Relaxed crystal structures

ZrZnGe (I4/mmm), relaxed in r2SCAN:
{"group": "I4/mmm", "cell": {"a": 3.89, "c": 13.76}, "sites": [["Zr", "4e", 0, 0, 0.1628], ["Zn", "4c", 0, 0.5, 0], ["Ge", "4e", 0, 0, 0.3601]]}

LiZrP (P63/mmc), relaxed in r2SCAN:
{"group": "P6_3/mmc", "cell": {"a": 3.821, "c": 7.051}, "sites": [["Zr", "2a", 0, 0, 0], ["Li", "2d", "1/3", "2/3", 0.75], ["P", "2c", "1/3", "2/3", 0.25]]}

ZrAlGe (I4/mmm), relaxed in r2SCAN:
{"group": "I4/mmm", "cell": {"a": 4.003, "c": 13.383}, "sites": [["Zr", "4e", 0, 0, 0.1588], ["Al", "4c", 0, 0.5, 0], ["Ge", "4e", 0, 0, 0.3605]]}

HfZrS (P-6m2), relaxed in PBEsol:
{"group": "P-6m2", "cell": {"a": 3.376, "c": 11.73}, "sites": [["Zr", "2h", "1/3", "2/3", 0.1479], ["Hf", "2i", "2/3", "1/3", 0.3529], ["S", "1a", 0, 0, 0], ["S", "1b", 0, 0, 0.5]]}
